Relaxed structures: amorphous Si71B24Y5 oxynitride with 63% N

A learned potential made each cell by melting and quenching, and DFT then relaxed it at 0 K.

A cell of the glass, with its volume free (B10N36O22Si29Y2), relaxed in r2SCAN+rVV10:
99
Lattice="10.6362 0 0 0 10.6362 0 0 0 10.6362" pbc="T T T"
N 3.914 2.556 0.014
Si 1.603 8.635 0.197
O 6.319 1.916 0.402
Si 5.66 5.58 0.474
Si 3.101 3.891 0.683
O 9.065 0.901 0.756
N 8.243 3.554 0.799
Si 8.155 10.167 0.79
N 4.43 0.117 1.246
Si 4.889 1.796 1.216
N 4.23 5.076 1.167
B 10.084 8.037 1.201
O 6.997 5.586 1.407
Si 9.104 2.27 1.622
B 7.896 4.601 1.738
O 2.068 9.178 1.715
O 10.605 2.757 1.845
N 9.105 8.998 1.782
N 0.018 6.957 1.938
N 2.327 3.364 2.026
B 5.47 10.019 1.98
N 6.873 10.362 1.95
Si 3.31 9.986 2.35
B 1.125 2.999 2.561
B 0.946 6.524 2.737
N 5.052 2.504 2.769
N 4.768 9.24 3.027
N 8.436 4.541 3.082
N 8.343 1.83 3.161
Y 3.764 4.623 3.296
Si 7.401 0.427 3.408
Si 8.957 8.714 3.543
N 1.879 6.031 3.592
O 8.225 7.291 3.648
N 3.039 0.185 3.908
B 5.724 2.304 3.963
N 1.153 2.712 4.019
Si 8.695 5.856 4.142
Si 8.125 3.212 4.189
O 10.451 8.525 4.233
Si 4.641 10.259 4.404
N 6.02 0.811 4.456
N 5.221 5.84 4.498
N 7.989 9.868 4.529
Si 2.106 1.402 4.644
N 6.487 3.258 4.782
O 10.075 5.543 5.01
B 1.822 6.089 4.995
Si 0.126 2.616 5.365
Si 6.307 4.886 5.406
N 0.61 0.907 5.508
N 9.238 3.254 5.545
B 0.315 8.118 5.454
O 3.167 2.226 5.645
N 7.88 5.406 5.57
O 1.241 7.134 5.719
N 2.814 5.138 5.787
Si 6.793 10.3 5.822
Si 4.334 6.076 5.919
B 9.169 4.808 5.976
N 5.133 9.726 5.962
O 3.794 7.531 6.367
Si 2.856 3.586 6.554
N 10.517 8.839 6.641
Si 0.048 10.452 6.636
N 1.068 3.286 6.91
N 5.53 5.274 6.891
Si 4.122 8.923 7.081
O 2.705 9.75 7.317
O 9.56 5.11 7.396
N 7.344 10.501 7.434
N 3.91 3.466 7.936
Si 0.238 4.436 8.008
N 0.282 0.462 8.165
Si 0.884 2.08 8.315
O 8.039 8.19 8.304
Si 5.009 4.745 8.375
Y 9.972 7.491 8.423
O 1.042 5.802 8.481
B 7.672 9.445 8.516
Si 1.965 10.547 8.538
N 2.427 1.511 8.641
O 4.703 8.671 8.584
O 5.17 1.077 8.69
Si 6.802 0.821 8.819
N 3.927 5.985 8.812
O 7.536 2.29 8.913
Si 3.949 2.135 9.021
O 0.006 3.221 9.099
Si 2.386 5.914 9.506
Si 4.295 7.46 9.605
N 6.091 4.495 9.733
N 7.484 10.149 9.792
O 2.114 9.908 9.959
Si 7.07 3.154 10.239
O 2.058 4.533 10.239
N 2.655 7.434 10.242
N 10.615 8.298 10.477
O 5.531 7.167 10.606

A cell of the glass, with its volume free (B10N38O21Si30Y2), relaxed in r2SCAN+rVV10:
101
Lattice="11.0741 0 0 0 11.0741 0 0 0 11.0741" pbc="T T T"
N 0.231 0.629 0.026
N 2.659 0.315 0.203
O 4.926 2.099 0.203
Si 8.35 3.216 0.215
B 6.235 2.649 0.414
O 1.421 4.841 0.471
N 9.379 4.517 0.581
O 5.29 10.653 0.767
Si 8.809 6.112 0.867
Si 10.724 8.364 1.009
Si 11.05 5.04 1.141
N 10.476 6.672 1.095
Si 5.581 9.084 1.08
O 1.074 9.195 1.08
Si 1.266 10.859 1.162
N 7.213 2.485 1.449
O 7.026 8.893 1.771
O 4.417 8.44 1.981
O 8.176 6.443 2.34
N 9.813 9.13 2.264
O 9.401 2.404 2.737
N 0.01 4.369 2.73
N 1.077 0.235 2.813
Si 8.171 9.271 2.791
N 4.565 4.491 2.871
Si 7.806 2.638 3.032
B 10.422 3.15 3.256
N 2.478 2.714 3.384
B 5.341 5.377 3.434
O 7.753 4.163 3.518
Si 3.9 8.435 3.499
B 10.212 8.836 3.635
Si 7.809 5.715 3.716
O 3.029 7.101 3.747
N 7.693 10.566 3.763
Si 1.256 3.952 3.855
Si 1.33 1.551 3.965
N 3.097 9.814 4.015
B 6.707 0.44 4.148
Si 3.663 3.718 4.113
N 6.199 6.214 4.096
Si 1.483 10.242 4.13
N 7.062 1.842 4.315
N 8.865 8.623 4.315
N 0.391 8.882 4.321
N 0.132 2.716 4.386
N 5.131 8.674 4.694
N 5.408 0.313 4.775
N 2.407 4.8 4.771
O 8.795 6.057 4.94
B 8.456 10.08 4.913
Si 2.866 6.374 5.216
Si 4.34 10.143 5.198
N 1.569 0.493 5.278
Si 5.751 1.875 5.437
N 4.649 3.183 5.412
Si 5.675 7.25 5.444
Si 8.658 7.505 5.668
Si 0.511 8.226 5.972
N 4.305 6.484 6.12
O 1.623 7.059 6.061
N 8.8 10.519 6.15
N 7.111 7.694 6.348
N 9.996 7.906 6.598
N 3.568 10.466 6.728
Si 2.226 0.508 6.896
N 0.704 9.643 6.855
Si 9.927 9.651 6.989
Si 4.247 2.905 7.095
N 5.637 1.746 7.18
N 2.749 2.098 7.271
N 5.869 9.817 7.883
Si 6.81 8.326 7.968
Si 4.157 9.739 8.146
B 0.577 10.258 8.164
Si 5.961 0.452 8.266
Y 4.002 6.326 8.344
N 3.748 3.959 8.392
N 1.558 0.137 8.528
B 2.701 2.883 8.525
N 6.079 6.976 8.642
N 10.273 10.161 8.57
O 3.448 8.479 8.743
O 8.113 8.794 8.834
O 4.53 0.231 9.31
O 7.115 0.884 9.281
Si 9.245 9.54 9.722
N 2.121 2.599 9.779
Si 1.574 1.038 10.031
B 8.182 0.871 10.101
Si 6.082 6.761 10.305
N 9.104 1.95 10.472
O 6.841 3.445 10.511
O 4.808 5.76 10.596
O 10.037 8.509 10.634
N 8.806 10.825 10.748
O 5.667 8.268 10.81
B 9.899 0.784 10.902
O 7.572 6.451 10.945
Si 4.302 0.539 10.997
Y 3.361 4.072 11.033

A cell of the glass, with its volume free (B10N36O22Si29Y2), relaxed in r2SCAN+rVV10:
99
Lattice="10.608 0 0 0 10.608 0 0 0 10.608" pbc="T T T"
B 9 5.216 0.038
Si 8.734 9.532 0.046
N 7.478 0.117 0.189
B 7.842 1.531 0.178
N 7.481 5.478 0.237
N 9.994 4.244 0.503
O 4.986 5.492 0.529
Si 3.432 4.903 0.738
O 2.609 6.295 1.083
N 8.077 2.312 1.384
N 5.464 9.23 1.381
O 9.603 9.415 1.403
Si 9.46 3.258 1.844
O 3.701 3.955 2.05
O 10.595 2.112 2.227
O 0.502 7.488 2.245
O 5.844 1.382 2.327
O 6.171 3.966 2.456
Si 1.934 6.808 2.476
Si 5.877 10.418 2.546
O 8.539 7.308 2.639
Si 9.751 8.299 2.585
Si 6.904 2.607 2.702
Y 7.043 5.855 2.781
Si 4.545 8.372 2.796
O 2.078 0.702 2.994
N 8.922 4.174 3.144
O 5.44 7.161 3.254
N 2.898 7.985 3.252
Si 0.975 1.812 3.476
Si 3.098 4.149 3.496
N 1.965 5.462 3.473
N 4.626 9.922 3.588
O 7.245 10.314 3.754
N 1.728 3.223 3.938
Si 3.231 0.172 4.024
B 1.057 4.509 4.023
N 9.712 9.236 4.093
B 9.255 4.739 4.387
B 8.588 10.032 4.368
N 7.127 2.389 4.492
O 3.863 1.504 4.72
O 4.108 4.252 4.75
O 0.183 1.342 4.849
N 10.587 4.873 4.885
Si 2.358 8.198 4.901
Si 6.987 0.838 5.187
N 2.422 9.904 5.234
N 8.076 5.127 5.337
N 0.847 7.472 5.298
N 8.519 0.19 5.588
Si 10.139 8.499 5.657
Si 7.591 3.507 5.793
Si 9.692 1.341 5.995
O 8.7 7.755 5.987
Si 0.711 5.899 6.062
Si 4.28 1.537 6.266
Si 3.604 4.378 6.32
N 5.87 0.745 6.426
N 3.393 8.107 6.35
B 3.239 9.541 6.375
N 8.959 2.769 6.585
N 2.297 5.513 6.56
Si 8.456 6.28 6.656
N 3.537 2.826 7.029
N 4.701 5.534 7.018
O 0.053 9.275 7.026
N 6.559 3.545 7.137
O 3.766 0.014 7.161
N 10.068 6.01 7.275
Si 3.461 6.67 7.315
O 10.127 1.053 7.623
Si 6.048 5.032 7.855
Si 5.393 0.041 8.041
N 7.292 6.248 7.972
Si 9.277 2.48 8.274
B 0.63 1.428 8.544
Si 0.488 9.67 8.569
Si 6.441 2.719 8.694
B 10.332 5.937 8.678
N 1.522 0.423 8.834
N 5.309 1.493 8.913
N 3.342 6.997 8.949
N 0.258 2.745 8.99
N 5.472 9.324 8.958
O 0.881 5.363 9.105
Y 3.192 2.095 9.174
B 2.279 7.67 9.217
N 8.002 2.223 9.347
O 1.189 8.359 9.308
N 5.842 4.175 9.378
O 9.739 9.829 9.431
Si 7.794 6.765 9.595
N 9.399 6.253 9.703
Si 0.824 4.053 10.061
N 7.614 8.288 10.27
N 2.468 3.818 10.421
Si 6.27 9.394 10.417
B 6.112 4.938 10.567

A cell of the glass, with its volume free (B10N38O21Si30Y2), relaxed in r2SCAN+rVV10:
101
Lattice="10.6616 0 0 0 10.6616 0 0 0 10.6616" pbc="T T T"
N 6.096 2.909 0.021
N 3.93 4.509 0.399
B 2.529 4.269 0.565
B 0.943 6.046 0.732
N 0.341 7.37 0.754
B 8.578 9.408 0.936
O 5.04 8.911 0.971
O 7.221 9.533 0.999
N 0.296 0.888 1.114
N 1.736 3.259 1.16
Si 5.231 3.764 1.164
Si 1.917 1.557 1.284
O 8.536 6.426 1.284
N 8.279 1.961 1.359
O 0.329 5.159 1.635
B 6.239 8.701 1.589
B 0.593 3.823 1.82
O 6.302 4.85 1.861
Si 9.724 7.361 1.939
Si 9.722 1.572 2.134
N 9.221 9.025 2.17
O 2.796 1.105 2.576
N 4.756 2.757 2.576
N 6.449 7.718 2.616
N 10.448 3.022 2.686
B 4.119 1.323 2.948
Si 6.002 6.069 2.955
Y 6.884 1.872 3.391
N 4.438 5.521 3.411
O 10.138 6.827 3.36
B 8.982 9.696 3.414
N 9.152 0.532 3.618
N 4.948 0.487 3.711
Si 4.466 3.833 3.932
B 3.13 5.529 4.014
Si 9.858 3.531 4.197
N 2.189 6.572 4.23
N 8.164 3.523 4.305
Si 7.059 7.879 4.275
N 6.989 6.103 4.429
N 2.869 4.15 4.495
Si 0.477 6.34 4.513
N 8.589 8.836 4.542
O 3.188 9.145 4.894
Si 4.708 9.941 4.949
N 10.592 4.844 4.986
N 5.665 3.537 5.134
N 5.965 8.798 5.121
Si 7.17 4.54 5.217
Si 9.705 0.924 5.343
Si 2.293 7.888 5.324
N 10.452 2.407 5.372
N 0.542 7.764 5.544
Si 9.851 8.768 5.694
O 10.541 10.242 5.765
O 3.218 2.216 6.114
Si 2.746 3.769 6.163
N 4.891 0.005 6.486
Si 10.52 3.929 6.547
O 8.52 0.734 6.654
Si 5.473 3.707 6.905
O 1.424 4.034 7.043
N 7.05 4.405 7.042
N 4.004 4.676 6.984
N 2.737 7.305 6.984
O 9.004 8.209 7.018
Y 6.731 9.529 7.08
Si 4.002 1.233 7.15
N 9.611 5.408 7.324
O 5.562 6.837 7.427
N 9.479 3.07 7.634
Si 4.02 6.246 7.585
B 1.676 7.536 7.807
N 5.124 2.344 7.922
Si 9.67 6.937 7.896
O 2.789 0.701 8.104
Si 8.934 1.576 8.076
Si 8.477 4.341 8.089
N 0.542 7.684 8.49
O 10.138 0.976 8.983
N 7.638 1.754 9.146
Si 5.695 7.095 9.092
N 6.127 8.702 9.103
Si 5.932 1.865 9.343
N 4.073 6.47 9.298
N 9.044 7.018 9.455
Si 2.611 10.625 9.507
O 3.55 9.345 9.659
O 1.156 9.96 9.748
O 5.313 0.472 9.87
N 8.401 4.324 9.889
Si 10.333 8.048 10.007
O 6.575 6.208 10.11
Si 5.108 9.542 10.1
Si 10.519 0.114 10.289
B 3.445 5.677 10.288
Si 8.154 5.949 10.432
N 9.418 9.486 10.404
Si 7.825 2.79 10.603
O 2.767 1.098 10.651
N 2.026 5.537 10.658

A cell of the glass, with its volume free (B10N36O22Si29Y2), relaxed in r2SCAN+rVV10:
99
Lattice="10.4934 0 0 0 10.4934 0 0 0 10.4934" pbc="T T T"
B 4.304 3.97 0.252
N 9.705 9.291 0.261
N 1.283 6.145 0.448
O 3.874 2.677 0.582
N 3.829 7.215 0.635
N 7.619 7.728 0.795
Si 1.127 4.415 0.852
O 1.256 0.909 1.018
B 8.823 8.42 1.049
Si 8.634 4.002 1.303
O 4.733 4.758 1.27
O 7.613 5.227 1.345
Si 2.268 7.257 1.35
B 0.204 8.843 1.298
O 4.981 9.471 1.275
Si 7.467 1.279 1.512
N 1.644 8.852 1.503
N 10.182 4.349 1.825
O 7.706 2.846 1.878
Si 4.378 6.207 1.908
O 8.932 0.722 2.065
N 1.958 3.487 2.061
Si 7.338 6.602 2.109
N 9.774 8.13 2.113
Si 3.348 2.491 2.195
Si 1.901 10.482 2.168
N 3.453 0.719 2.431
O 6.344 0.774 2.602
O 5.781 6.655 2.595
Si 4.977 10.404 2.63
N 2.861 6.418 2.742
Si 0.636 3.74 3.198
B 9.769 7.261 3.222
Si 9.886 1.093 3.338
N 4.351 3.054 3.347
N 0.91 0.159 3.538
N 8.43 6.702 3.471
N 10.261 2.58 3.984
O 5.166 9.626 4.095
B 4.933 3.77 4.204
Si 1.911 6.209 4.175
N 0.42 7.202 4.152
N 1.257 4.698 4.445
N 9.254 0.156 4.693
Si 8.005 6.835 5.113
Si 0.415 10.367 5.122
N 5.642 4.327 5.208
N 6.359 7.39 5.199
O 2.987 6.639 5.332
B 0.017 7.933 5.319
Si 5.85 8.989 5.441
Si 7.919 0.731 5.491
N 7.601 2.262 5.764
O 0.83 8.957 5.796
Si 5.952 5.87 5.92
N 9.177 7.821 5.899
O 7.617 5.582 6.112
O 4.963 1.917 6.218
Y 0.696 3.486 6.195
N 7.233 9.822 6.18
Si 6.208 2.995 6.259
O 0.552 0.97 6.402
O 4.915 8.971 6.731
Si 3.122 6.324 6.933
Si 8.43 8.903 7.007
O 3.077 0.16 7.117
N 4.864 5.985 7.227
Si 3.998 1.527 7.453
N 2.076 5.15 7.464
B 10.474 0.713 7.636
O 6.242 3.689 7.747
N 2.78 7.822 7.679
Si 3.688 9.26 7.696
O 9.761 9.889 7.74
N 2.731 2.565 7.818
N 9.593 4.055 7.836
Si 5.548 5.004 8.471
Si 2.627 4.054 8.587
N 8.258 8.277 8.588
N 4.836 1.019 8.846
N 0.053 1.48 8.76
Si 8.673 5.002 8.909
B 2.146 8.228 8.865
Si 10.256 3.085 9.085
N 7.059 5.759 9.092
N 0.757 7.881 9.162
Si 9.806 8.838 9.156
N 4.183 4.466 9.405
N 3.157 9.292 9.445
O 5.673 8.201 9.477
B 5.929 1.054 9.633
O 9.668 6.11 9.633
Si 7.123 7.462 9.615
Y 2.384 1.207 9.749
N 1.28 3.653 9.803
B 0.443 6.628 9.864
O 8.899 3.684 10.131
N 6.962 1.009 10.448
Si 4.438 8.625 10.481

A cell of the glass, with its volume free (B10N36O22Si29Y2), relaxed in r2SCAN+rVV10:
99
Lattice="10.4622 0 0 0 10.4622 0 0 0 10.4622" pbc="T T T"
Si 1.216 5.733 0.047
N 5.645 3.929 0.152
N 5.723 8.145 0.217
N 8.432 8.633 0.23
Si 2.111 3.377 0.54
Si 5.24 9.721 0.487
O 0.691 2.574 0.563
Si 8.024 2.539 0.667
N 1.66 7.358 0.697
O 3.175 2.13 0.757
N 9.014 1.068 0.916
N 8.782 3.977 0.877
N 3.555 9.739 0.915
N 4.565 6.193 0.989
Si 8.167 10.071 1.181
B 5.241 7.388 1.34
B 9.109 8.193 1.44
N 6.497 10.398 1.44
N 1.997 4.83 1.506
Si 0.048 1.552 1.603
O 9.887 7.106 1.642
Si 3.113 0.783 1.76
Si 5.886 4.014 1.937
B 0.761 7.413 1.887
N 6.809 2.549 1.982
Si 3.527 5.415 2.145
N 1.502 0.813 2.387
O 6.742 5.432 2.364
O 8.994 9.239 2.369
Si 6.088 1.149 2.527
O 5.413 7.869 2.613
N 4.383 4.071 2.806
N 4.371 1.011 2.956
O 10.016 1.961 3.163
O 1.084 7.66 3.158
N 3.463 6.647 3.39
B 4.799 7.148 3.616
Si 0.797 1.104 3.94
Si 6.963 5.765 3.959
O 6.567 0.814 4.086
Si 2.06 6.987 4.297
N 7.076 4.177 4.49
O 8.213 6.7 4.452
O 0.155 10.191 4.472
Si 4.969 0.708 4.578
N 5.611 6.655 4.686
Y 8.758 2.832 4.805
Y 3.068 3.755 4.753
N 1.64 5.487 4.921
O 4.588 9.691 5.101
O 9.849 4.524 5.18
N 1.23 2.044 5.279
N 2.214 8.391 5.38
N 4.861 2.13 5.626
Si 6.069 3.603 5.623
Si 0.721 9.204 5.625
B 0.526 5.031 5.682
O 10.155 7.986 5.653
Si 8.648 7.477 5.805
B 5.02 6.287 5.947
O 7.694 8.794 6.042
Si 3.668 8.861 6.21
N 5.076 4.841 6.265
N 7.083 2.712 6.693
Si 0.535 1.543 6.784
N 4.332 7.294 6.809
O 9.402 1.996 7.044
N 0.676 10.282 7.029
Si 5.717 1.723 7.132
O 2.974 3.909 7.134
B 7.071 9.329 7.106
N 0.632 5.004 7.185
O 8.771 6.6 7.174
N 6.281 0.142 7.268
N 3.433 9.944 7.451
Si 4.434 4.298 7.778
O 1.266 2.287 8.044
Si 8.186 2.804 8.021
Si 1.605 3.912 8.026
Si 9.724 5.547 8.007
Si 1.968 10.005 8.079
B 4.075 6.974 8.231
N 5.103 2.824 8.396
N 6.846 8.774 8.427
N 8.674 4.308 8.486
B 6.029 9.981 8.543
N 4.588 5.691 8.723
O 3.354 7.768 9.133
O 5.308 0.061 9.533
N 7.311 2.285 9.5
B 6.005 2.965 9.557
N 1.981 4.402 9.59
O 1.593 9.63 9.588
N 10.132 5.935 9.677
Si 7.19 7.836 9.833
N 7.2 6.133 9.965
Si 8.63 5.055 10.124
Si 5.524 5.556 10.15
Si 2.612 8.559 10.392
